Relaxed structures from a DFT study of atomic Si adsorbed on Si-terminated tetragonal MoSi2(112) precovered with 12.1 O per nm²

They can include metastable forms and reference structures, such as a clean host or a free molecule. Learned potentials proposed many of the starting structures, and made any amorphous part.

A slab (Mo24O15Si61), relaxed in rev-vdW-DF2 with the first 48 atoms held:
100
Lattice="12.8556 0 0 -3.222 9.6417 0 0 0 22.5" pbc="T T F"
Si 3.178 3.18 6
Si 9.606 3.18 6
Si -0.039 6.394 6
Si 6.389 6.394 6
Si 3.172 9.608 6
Si 9.6 9.608 6
Si 5.609 2.397 6.673
Si 12.036 2.397 6.673
Si 2.392 5.611 6.673
Si 8.82 5.611 6.673
Si -0.825 8.825 6.673
Si 5.603 8.825 6.673
Mo 1.581 1.583 7.321
Mo 8.009 1.583 7.321
Mo 4.793 4.797 7.321
Mo 11.22 4.797 7.321
Mo 1.576 8.011 7.321
Mo 8.004 8.011 7.321
Si 3.982 0.769 7.968
Si 10.41 0.769 7.968
Si 0.765 3.983 7.968
Si 7.193 3.983 7.968
Si 3.977 7.197 7.968
Si 10.404 7.197 7.968
Si 3.196 3.199 8.641
Si 9.624 3.199 8.641
Si -0.02 6.413 8.641
Si 6.407 6.413 8.641
Si 3.191 9.627 8.641
Si 9.619 9.627 8.641
Mo 5.597 2.385 9.289
Mo 12.024 2.385 9.289
Mo 2.38 5.599 9.289
Mo 8.808 5.599 9.289
Mo -0.836 8.813 9.289
Mo 5.591 8.813 9.289
Si 1.57 1.571 9.937
Si 7.997 1.571 9.937
Si 4.781 4.785 9.937
Si 11.209 4.785 9.937
Si 1.564 7.999 9.937
Si 7.992 7.999 9.937
Si 4 0.787 10.609
Si 10.428 0.787 10.609
Si 0.784 4.001 10.609
Si 7.212 4.001 10.609
Si 3.995 7.215 10.609
Si 10.423 7.215 10.609
Mo 3.201 3.193 11.184
Mo 9.611 3.184 11.199
Mo -0.025 6.425 11.192
Mo 6.38 6.413 11.21
Mo 9.608 9.634 11.212
Mo 3.202 9.618 11.301
Si 5.592 2.432 11.951
Si 11.984 2.389 12.016
Si 2.391 5.535 11.957
Si 8.783 5.626 11.991
Si 5.629 8.783 12.019
Si -0.82 8.833 12.115
Si 1.671 1.693 12.523
Si -1.559 4.881 12.504
Si 4.852 4.86 12.517
Si 8.105 8.04 12.513
Si 1.608 8.062 12.534
Si 8.117 1.631 12.65
Mo 0.783 3.991 13.124
Mo 10.421 7.23 13.123
Mo 10.46 0.742 13.229
Mo 4.046 0.831 13.189
Mo 7.232 4.025 13.174
Mo 3.938 7.172 13.186
Si 6.304 0.358 13.985
Si 2.211 5.781 14.519
Si 5.613 8.587 14.511
O 12.295 0.841 14.614
O 9.206 4.235 14.571
Si -2.815 9.12 14.553
O 0.506 5.561 14.677
Si 9.848 2.681 14.79
O 3.923 8.712 14.775
O 3.938 2.661 14.914
Si 5.48 3.415 14.943
O 5.69 6.981 14.876
Si -0.159 2.506 14.989
Si 9.539 5.861 15.032
Si -0.841 6.56 14.996
Si -0.182 9.156 14.973
Si 7.474 2.077 15.078
Si 2.334 3.347 15.077
Si 6.677 5.635 15.082
O 6.586 9.623 15.206
O -1.653 9.581 15.634
O 11.23 2.901 15.708
O 0.124 7.734 15.743
O 2.755 4.813 15.773
O 8.078 6.154 15.812
O 1.183 2.574 16.024
O 5.676 4.655 16.041
O 10.895 5.85 16.035

A slab (Mo24O15Si61), relaxed in rev-vdW-DF2 with the first 48 atoms held:
100
Lattice="12.8556 0 0 -3.222 9.6417 0 0 0 22.5" pbc="T T F"
Si 3.178 3.18 6
Si 9.606 3.18 6
Si -0.039 6.394 6
Si 6.389 6.394 6
Si 3.172 9.608 6
Si 9.6 9.608 6
Si 5.609 2.397 6.673
Si 12.036 2.397 6.673
Si 2.392 5.611 6.673
Si 8.82 5.611 6.673
Si -0.825 8.825 6.673
Si 5.603 8.825 6.673
Mo 1.581 1.583 7.321
Mo 8.009 1.583 7.321
Mo 4.793 4.797 7.321
Mo 11.22 4.797 7.321
Mo 1.576 8.011 7.321
Mo 8.004 8.011 7.321
Si 3.982 0.769 7.968
Si 10.41 0.769 7.968
Si 0.765 3.983 7.968
Si 7.193 3.983 7.968
Si 3.977 7.197 7.968
Si 10.404 7.197 7.968
Si 3.196 3.199 8.641
Si 9.624 3.199 8.641
Si -0.02 6.413 8.641
Si 6.407 6.413 8.641
Si 3.191 9.627 8.641
Si 9.619 9.627 8.641
Mo 5.597 2.385 9.289
Mo 12.024 2.385 9.289
Mo 2.38 5.599 9.289
Mo 8.808 5.599 9.289
Mo -0.836 8.813 9.289
Mo 5.591 8.813 9.289
Si 1.57 1.571 9.937
Si 7.997 1.571 9.937
Si 4.781 4.785 9.937
Si 11.209 4.785 9.937
Si 1.564 7.999 9.937
Si 7.992 7.999 9.937
Si 4 0.787 10.609
Si 10.428 0.787 10.609
Si 0.784 4.001 10.609
Si 7.212 4.001 10.609
Si 3.995 7.215 10.609
Si 10.423 7.215 10.609
Mo 3.171 3.203 11.2
Mo -0.023 6.397 11.189
Mo 6.375 6.431 11.188
Mo 9.626 3.182 11.308
Mo 3.207 9.635 11.263
Mo 9.631 9.63 11.264
Si 8.797 5.657 11.94
Si 12.07 2.308 11.983
Si 2.345 5.541 12.004
Si -0.779 8.776 11.973
Si 5.513 2.474 12.053
Si 5.552 8.765 12.061
Si 8.04 7.982 12.44
Si 1.683 1.66 12.529
Si 7.848 1.756 12.523
Si 4.782 4.944 12.506
Si 1.591 8.095 12.535
Si -1.528 4.89 12.58
Mo 7.102 4.194 13.078
Mo -2.415 7.227 13.114
Mo 3.989 0.79 13.194
Mo 3.846 7.234 13.203
Mo 10.497 0.613 13.278
Mo 0.797 3.917 13.274
Si 9.54 3.124 13.832
Si 9.419 9.263 13.937
O 8.684 1.638 14.086
Si 11.673 2.673 14.466
Si 2.104 5.911 14.543
Si -0.816 9.011 14.549
Si 5.588 8.635 14.626
Si 5.928 0.45 14.654
O 8.772 4.277 14.736
O 4.083 2.774 14.763
O 0.44 5.653 14.906
O 5.428 6.994 14.95
O 3.933 8.971 14.866
Si 5.736 3.215 14.98
Si 9.336 5.923 15.02
Si 2.646 3.516 15.143
Si 6.502 5.682 15.066
Si -1.02 6.546 15.097
O 0.896 0.36 15.17
O 6.824 9.383 15.279
Si 0.727 2.058 15.362
O 6.285 1.749 15.608
O 2.891 5.032 15.746
O 7.885 6.361 15.719
O -0.459 7.962 15.812
O 10.682 5.763 16.042
O 5.842 4.492 16.06
O 1.953 2.548 16.341

A slab (Mo24O15Si60), relaxed in rev-vdW-DF2 with the first 48 atoms held:
99
Lattice="12.8556 0 0 -3.222 9.6417 0 0 0 22.5" pbc="T T F"
Si 3.178 3.18 6
Si 9.606 3.18 6
Si -0.039 6.394 6
Si 6.389 6.394 6
Si 3.172 9.608 6
Si 9.6 9.608 6
Si 5.609 2.397 6.673
Si 12.036 2.397 6.673
Si 2.392 5.611 6.673
Si 8.82 5.611 6.673
Si -0.825 8.825 6.673
Si 5.603 8.825 6.673
Mo 1.581 1.583 7.321
Mo 8.009 1.583 7.321
Mo 4.793 4.797 7.321
Mo 11.22 4.797 7.321
Mo 1.576 8.011 7.321
Mo 8.004 8.011 7.321
Si 3.982 0.769 7.968
Si 10.41 0.769 7.968
Si 0.765 3.983 7.968
Si 7.193 3.983 7.968
Si 3.977 7.197 7.968
Si 10.404 7.197 7.968
Si 3.196 3.199 8.641
Si 9.624 3.199 8.641
Si -0.02 6.413 8.641
Si 6.407 6.413 8.641
Si 3.191 9.627 8.641
Si 9.619 9.627 8.641
Mo 5.597 2.385 9.289
Mo 12.024 2.385 9.289
Mo 2.38 5.599 9.289
Mo 8.808 5.599 9.289
Mo -0.836 8.813 9.289
Mo 5.591 8.813 9.289
Si 1.57 1.571 9.937
Si 7.997 1.571 9.937
Si 4.781 4.785 9.937
Si 11.209 4.785 9.937
Si 1.564 7.999 9.937
Si 7.992 7.999 9.937
Si 4 0.787 10.609
Si 10.428 0.787 10.609
Si 0.784 4.001 10.609
Si 7.212 4.001 10.609
Si 3.995 7.215 10.609
Si 10.423 7.215 10.609
Mo 3.165 3.187 11.213
Mo -0.021 6.395 11.183
Mo 6.378 6.438 11.227
Mo 9.613 3.177 11.287
Mo -3.197 9.629 11.288
Mo 3.199 9.612 11.271
Si -0.768 8.764 11.9
Si 12.032 2.348 11.967
Si 5.519 2.444 12.031
Si 2.367 5.535 11.959
Si 8.8 5.62 11.992
Si 5.561 8.807 12.02
Si 7.841 1.69 12.508
Si -1.534 4.868 12.547
Si 4.812 4.896 12.515
Si 8.092 7.97 12.464
Si 1.611 8.064 12.531
Si 1.668 1.644 12.555
Mo 7.133 4.106 13.088
Mo 10.463 0.672 13.225
Mo 3.982 0.769 13.224
Mo 0.783 3.987 13.225
Mo -2.375 7.216 13.151
Mo 3.871 7.199 13.242
Si 9.621 2.952 13.761
Si 9.513 9.309 13.844
O 8.597 1.546 14.085
Si -0.673 8.831 14.435
Si 2.198 5.797 14.546
Si 5.525 8.47 14.621
Si 5.932 0.369 14.658
O 4.048 2.654 14.794
O 9.007 4.098 14.777
O 0.508 5.617 14.822
Si 0.398 2.323 14.923
Si 5.72 3.119 14.985
Si 9.423 5.779 15.025
O 5.446 6.862 15.047
O 3.896 8.856 14.951
O 12.531 0.843 15.051
Si 2.589 3.407 15.088
Si 6.555 5.561 15.09
Si -0.955 6.462 15.092
O 6.828 9.246 15.053
O 6.266 1.657 15.628
O 7.968 6.179 15.744
O 2.884 4.881 15.786
O -0.346 7.876 15.781
O 1.636 2.394 16.04
O 10.781 5.674 16.049
O 5.86 4.38 16.074
